Relaxed surfaces of BaI2 (Fm-3m)

Miller indices refer to the conventional cell with roughly a = 8.2 Å. A slab's termination, or an adsorbate's site, needn't be the most stable one. Unless it was free, the lattice is the bulk crystal's, which may come from another functional.

A (111) slab (3 Ba and 6 I atoms), relaxed in r2SCAN:
9
Lattice="5.8855 0 0 -2.9427 5.097 0 0 0 27.8137" pbc="T T F"
I 2.943 1.699 7.806
Ba 0 0 9.141
I 0 3.398 10.315
I 0 0 12.706
Ba 0 3.398 13.907
I 2.943 1.699 15.107
I 0 3.398 17.498
Ba 2.943 1.699 18.673
I 0 0 20.007

A (331) slab (8 Ba and 16 I atoms), relaxed in r2SCAN:
24
Lattice="5.8855 0 0 2.9427 12.8271 0 0 0 30.1213" pbc="T T F"
I 2.943 2.26 7.827
Ba 5.885 0.235 8.697
I 5.885 11.031 8.741
I 5.885 6.672 9.633
Ba 2.943 4.747 10.356
I 5.885 2.764 10.941
I 2.943 11.478 11.768
Ba 5.885 9.414 11.993
I 2.943 7.461 12.597
I 2.943 3.366 13.656
Ba 5.885 1.302 14.215
I 5.885 12.12 14.635
I 5.885 8.133 15.486
Ba 2.943 6.124 15.906
I 5.885 4.06 16.466
I 2.943 12.792 17.524
Ba 5.885 10.84 18.128
I 2.943 8.776 18.353
I 2.943 4.662 19.18
Ba 5.885 2.679 19.766
I 2.943 0.754 20.488
Ba 2.943 7.191 21.424
I 5.885 9.222 21.38
I 5.885 5.166 22.294

A (110) slab (10 Ba and 20 I atoms), relaxed in r2SCAN with the first 12 atoms held:
30
Lattice="5.8855 0 0 0 16.6466 0 0 0 30.5137" pbc="T T F"
Ba 0 0 13.785
I 2.943 2.081 13.785
I 2.943 6.242 13.785
Ba 0 8.323 13.785
I 2.943 10.404 13.785
I 2.943 14.566 13.785
I 0 2.081 16.728
Ba 2.943 4.162 16.728
I 0 6.242 16.728
I 0 10.404 16.728
Ba 2.943 12.485 16.728
I 0 14.566 16.728
I 2.943 6.208 7.889
I 2.943 10.437 7.89
Ba 0 8.324 8.254
I 0 2.158 10.744
I 0 14.49 10.745
Ba 2.943 4.153 10.903
I 0 6.237 10.941
I 0 10.41 10.941
Ba 2.943 12.494 10.907
I 2.943 2.075 19.573
I 2.943 6.248 19.573
Ba 0 8.332 19.61
Ba 0 16.638 19.606
I 2.943 10.327 19.769
I 2.943 14.641 19.769
Ba 2.943 4.161 22.26
I 0 2.048 22.624
I 0 6.277 22.624

A (211) slab (18 Ba and 36 I atoms), relaxed in r2SCAN with the first 24 atoms held:
54
Lattice="11.771 0 0 0 14.4164 0 0 0 31.0909" pbc="T T F"
Ba 2.943 0 12.997
Ba 8.828 0 12.997
I 2.943 3.604 12.997
I 8.828 3.604 12.997
I 2.943 10.812 12.997
I 8.828 10.812 12.997
I 0 6.007 14.696
I 5.885 6.007 14.696
Ba 0 9.611 14.696
Ba 5.885 9.611 14.696
I 0 13.215 14.696
I 5.885 13.215 14.696
I 2.943 1.201 16.395
I 8.828 1.201 16.395
Ba 2.943 4.805 16.395
Ba 8.828 4.805 16.395
I 2.943 8.41 16.395
I 8.828 8.41 16.395
Ba 0 0 18.094
Ba 5.885 0 18.094
I 0 3.604 18.094
I 5.885 3.604 18.094
I 0 10.812 18.094
I 5.885 10.812 18.094
I 0 10.457 7.732
I 0.001 2.894 7.804
Ba 0.001 14.004 8.405
I 3.022 6.003 9.449
I 8.748 6.007 9.449
I 3.054 12.983 9.508
I 8.718 12.987 9.504
Ba 2.714 9.498 9.805
Ba 9.056 9.504 9.812
Ba 11.769 4.601 10.885
I 5.884 8.612 11.078
I 5.885 1.298 11.295
Ba 5.887 4.808 11.361
I 0.001 8.222 11.413
I 0 1.089 11.455
I 8.828 13.327 19.636
I 8.827 6.195 19.678
Ba 2.941 9.609 19.73
I 2.943 13.118 19.796
I 2.945 5.805 20.013
Ba 8.83 9.816 20.206
Ba 6.114 4.918 21.285
Ba 11.543 4.913 21.279
I 0.11 1.429 21.587
I 5.774 1.434 21.583
I 0.08 8.409 21.642
I 5.806 8.413 21.642
Ba 8.827 0.413 22.686
I 8.828 11.523 23.287
I 8.829 3.96 23.359
